Computed properties of Sr3PSb (Pmm2)

Sr3PSb was built from Ca3PBi (Pmm2; itself a randomly generated crystal) by replacing Bi by Sb, then replacing Ca by Sr.

VASP relaxed the cell in PBEsol, with PBE PAW potentials (P, Sr_sv, Sb), a 450 eV cutoff, Gaussian smearing of 0.1 eV. That geometry also served for the hybrid HSE06@PBE (GPAW). A copy was also relaxed with the machine-learned potential PET-OMAD-S.

Computing times, on virtual CPUs of a shared server
Method | k-points | One run
PBEsol (VASP) | 9×8×6 | not given
HSE06@PBE (GPAW) | 5×4×3 | 6 min on 2 CPUs
PET-OMAD-S | n/a | under 1 s on 1 CPU
One run is the wall time to compute the 5-atom cell from scratch, at fixed geometry with those k-points, plus any analysis of its bands, orbitals and charges, which differs between methods.

The formation energy's elemental references include orthorhombic P.

The crystal is orthorhombic (Pmm2). Its primitive cell in JSON:
{"lattice_angstrom": [[0.0, -4.8111, 0.0], [0.0, 0.0, 5.5812], [-7.437, 0.0, 0.0]], "species": ["P", "Sr", "Sr", "Sr", "Sb"], "fractional": [[0.0, 0.5, 0.3499], [0.0, 0.0, 0.1998], [0.5, 0.5, 0.6086], [0.5, 0.5, 0.1025], [0.5, 0.0, 0.883]]}

At 0 K, PET-OMAD-S finds no imaginary vibration in a supercell of 40 atoms.

Property | Method and value
Band gap (eV) | PBEsol gives 0.22, HSE06@PBE gives 0.81
Formation energy (eV/atom) | PBEsol gives −0.838, PET-OMAD-S gives −0.863
Volume per atom (Å³) | PBEsol gives 39.94, PET-OMAD-S gives 39.73
Bulk modulus (GPa) | PET-OMAD-S gives 27

The PBEsol gap is so narrow that the bands may be crossed or inverted.